Relaxed point defects in WTi2O6 (P21/c)

Each is one defect in a periodic cell, named by the atoms that it adds and removes. Nearby atoms may have rearranged, and its site needn't be the most stable one. Unless it was free, the lattice is the bulk crystal's, which may come from another functional.

One O vacancy (O47Ti16W8), relaxed in r2SCAN:
71
Lattice="0 -9.4144 0 4.6732 0 -8.6973 9.3551 4.7072 0.0052" pbc="T T T"
O 10.278 -5.59 -8.684
O 12.999 -3.554 -8.689
Ti 11.755 -2.059 -8.679
O 5.72 -1.106 -8.683
Ti 11.491 2.404 -8.65
W 4.596 -4.64 -7.486
W 4.664 0.03 -7.431
O 6.093 -8.008 -7.298
O 7.962 -6.22 -7.257
O 7.979 -1.534 -7.288
Ti 9.453 -4.544 -7.224
O 6.078 -3.335 -7.207
O 10.761 -3.216 -7.189
Ti 9.35 -0.044 -7.189
O 10.777 1.405 -7.192
O 12.638 3.325 -7.234
O 12.617 -1.341 -7.091
O 5.647 -0.886 -5.88
O 3.755 -8.419 -5.822
Ti 6.991 -7.027 -5.844
O 10.287 -5.663 -5.795
O 5.664 -5.633 -5.819
O 8.411 -3.859 -5.776
O 3.75 -3.7 -5.85
Ti 7.057 -2.283 -5.832
O 8.394 0.825 -5.807
O 10.268 -0.985 -5.742
W 11.695 -2.363 -5.58
W 11.678 2.383 -5.613
Ti 4.815 -4.682 -4.449
O 6.097 -3.233 -4.361
O 3.42 -1.272 -4.362
Ti 4.851 0.022 -4.376
O 10.604 1.278 -4.37
O 7.948 -6.226 -4.337
O 3.408 -5.991 -4.324
Ti 9.206 -4.779 -4.301
O 10.626 -3.472 -4.327
O 7.9 -1.48 -4.347
Ti 9.173 -0.025 -4.264
O 6.12 1.471 -4.33
W 2.311 -7.069 -3.063
W 2.329 -2.368 -3.11
O 10.295 -1.028 -2.96
O 5.665 -5.559 -2.889
O 3.764 -3.741 -2.926
Ti 6.961 -2.467 -2.872
O 5.621 -0.866 -2.894
O 3.769 0.946 -2.919
Ti 6.971 2.371 -2.859
O 8.371 -3.849 -2.823
O 8.386 0.915 -2.798
O 10.277 3.705 -2.839
O 1.41 -3.377 -1.566
O 7.972 -1.405 -1.553
O 1.412 -8.055 -1.464
O 3.294 -6.147 -1.514
Ti 4.694 -4.636 -1.498
O 3.268 -1.483 -1.507
Ti 4.566 -0.108 -1.479
O 6.054 -3.189 -1.404
O 6.109 1.479 -1.404
W 9.361 -4.717 -1.251
O 7.969 3.267 -1.349
W 9.275 0.039 -1.215
Ti 2.553 -7.07 -0.038
O 1.017 -5.736 -0.012
O 3.75 -3.86 0.002
Ti 2.302 -2.525 -0.037
O 5.604 -0.857 -0.006
O 3.763 0.869 0.002
